Relaxed structures: F-43m GaAs(110) on P42/mnm CoF2(100)

2 cells of GaAs(110) on 3 of CoF2(100), with [001] along [01-1]; the film is strained by +0.4% and −2.5% in the plane and +0.7% along its normal. The learned potential PET-MAD placed the film on the substrate, for up to three pairs of terminations. DFT then relaxed up to 6 Å on each side of the interface, with the rest of the substrate held and the rest of the film rigid, and the same atoms of each slab alone.

The interface (24 As, 24 Co, 48 F and 24 Ga atoms), relaxed in r2SCAN+rVV10:
120
Lattice="3.1789 4.6316 0 -6.3578 4.6316 0 0 0 56" pbc="T T F"
F -0.003 1.695 6.862
F -3.181 6.327 6.862
F -0.003 6.327 6.862
Co -1.591 2.273 7.818
Co -4.77 6.904 7.818
Co -1.591 6.904 7.818
F -3.179 3.332 8.694
F 0 3.332 8.694
F -3.179 7.963 8.694
F -4.769 5.594 9.314
F -1.59 5.594 9.314
F 1.589 5.594 9.314
Co -0.001 0.003 10.195
Co -3.179 4.634 10.195
Co -0.001 4.634 10.195
F -4.77 3.704 11.094
F -1.591 3.704 11.094
F 1.588 3.704 11.094
F 0 1.393 11.63
F -3.179 6.025 11.63
F 0 6.025 11.63
Co -1.589 2.316 12.536
Co 1.589 2.316 12.536
Co -1.589 6.947 12.536
F -3.179 3.226 13.446
F 0 3.226 13.446
F -3.179 7.858 13.446
F -4.768 5.542 13.941
F -1.589 5.542 13.941
F 1.589 5.542 13.941
Co 0 0 14.851
Co -3.179 4.632 14.851
Co 0 4.632 14.851
F -4.768 3.721 15.762
F -1.589 3.721 15.762
F 1.589 3.721 15.762
F 0 1.405 16.257
F -3.179 6.037 16.257
F 0 6.037 16.257
Co -1.589 2.316 17.167
Co 1.589 2.316 17.167
Co -1.589 6.947 17.167
F -3.179 3.226 18.078
F 0 3.226 18.078
F -3.179 7.858 18.078
F -4.768 5.542 18.573
F -1.589 5.542 18.573
F 1.589 5.542 18.573
Co 0 0 19.483
Co -3.179 4.632 19.483
Co 0 4.632 19.483
F -4.766 3.677 20.325
F 1.591 3.662 20.329
F -1.596 3.684 20.377
F 0.01 1.362 20.954
F -3.184 5.927 20.965
F -0.018 5.944 21.048
Co -1.59 2.336 21.825
Co -4.727 6.905 21.834
Co -1.665 7.033 21.832
F 0.073 3.285 22.58
F -3.241 7.896 22.638
F -3.235 3.295 22.693
F 1.705 5.642 23.349
F -1.725 5.766 23.365
F -4.817 5.66 23.602
Co -0.041 4.79 23.806
Co -3.181 4.603 24.214
F -1.461 3.599 24.518
Co -0.091 1.009 24.803
F 0.299 5.616 25.546
F -3.268 8.444 25.509
As -3.02 5.009 26.642
As 0.193 2.507 26.724
Ga -0.647 4.782 26.985
Ga -3.785 7.288 26.969
Ga -3.717 3.829 28.707
Ga -0.52 1.49 28.812
As 0.239 6.129 28.81
As -2.938 8.458 28.883
As 0.23 2.673 30.815
As -2.949 4.944 30.777
Ga -0.537 4.995 30.822
Ga -3.713 7.255 30.846
Ga -0.532 1.502 32.823
Ga -3.711 3.817 32.823
As 0.235 6.131 32.823
As -2.944 8.447 32.823
As 0.235 2.658 34.834
As -2.944 4.973 34.834
Ga -0.532 4.975 34.834
Ga -3.711 7.291 34.834
Ga -0.532 1.502 36.844
Ga -3.711 3.817 36.844
As 0.235 6.131 36.844
As -2.944 8.447 36.844
As 0.235 2.658 38.855
As -2.944 4.973 38.855
Ga -0.532 4.975 38.855
Ga -3.711 7.291 38.855
Ga -0.532 1.502 40.865
Ga -3.711 3.817 40.865
As 0.235 6.131 40.866
As -2.944 8.447 40.866
As 0.235 2.658 42.876
As -2.944 4.973 42.876
Ga -0.532 4.975 42.876
Ga -3.711 7.291 42.876
Ga -0.539 1.487 44.866
Ga -3.718 3.803 44.866
As 0.221 6.109 44.903
As -2.958 8.425 44.903
As 0.235 2.663 46.872
As -2.944 4.979 46.872
Ga -0.527 4.989 46.983
Ga -3.706 7.304 46.983
Ga -0.776 1.168 48.471
Ga -3.955 3.484 48.471
As 0.111 5.982 49.153
As -3.067 8.297 49.153

The strained slab of F-43m GaAs(110) alone (24 As and 24 Ga atoms), relaxed in r2SCAN+rVV10:
48
Lattice="3.1789 4.6316 0 -6.3578 4.6316 0 0 0 35.84" pbc="T T F"
As 0.122 2.513 6.612
As -3.057 4.829 6.612
Ga -0.769 4.643 7.303
Ga -3.947 6.959 7.303
Ga -0.517 1.52 8.783
Ga -3.695 3.836 8.783
As 0.242 6.141 8.896
As -2.937 8.457 8.896
As 0.227 2.64 10.86
As -2.952 4.956 10.86
Ga -0.533 4.963 10.906
Ga -3.712 7.279 10.906
Ga -0.528 1.503 12.893
Ga -3.707 3.819 12.893
As 0.239 6.133 12.893
As -2.94 8.448 12.893
As 0.239 2.659 14.904
As -2.94 4.975 14.904
Ga -0.528 4.976 14.904
Ga -3.707 7.292 14.904
Ga -0.528 1.503 16.915
Ga -3.707 3.819 16.915
As 0.239 6.133 16.915
As -2.94 8.448 16.915
As 0.239 2.659 18.925
As -2.94 4.975 18.925
Ga -0.528 4.976 18.925
Ga -3.707 7.292 18.925
Ga -0.528 1.503 20.936
Ga -3.707 3.819 20.936
As 0.239 6.133 20.936
As -2.94 8.448 20.936
As 0.239 2.659 22.946
As -2.94 4.975 22.946
Ga -0.528 4.976 22.946
Ga -3.707 7.292 22.946
Ga -0.535 1.488 24.936
Ga -3.714 3.804 24.936
As 0.225 6.11 24.973
As -2.954 8.426 24.973
As 0.239 2.664 26.942
As -2.94 4.98 26.942
Ga -0.523 4.99 27.053
Ga -3.702 7.306 27.053
Ga -0.772 1.169 28.541
Ga -3.951 3.485 28.541
As 0.115 5.983 29.223
As -3.064 8.299 29.223
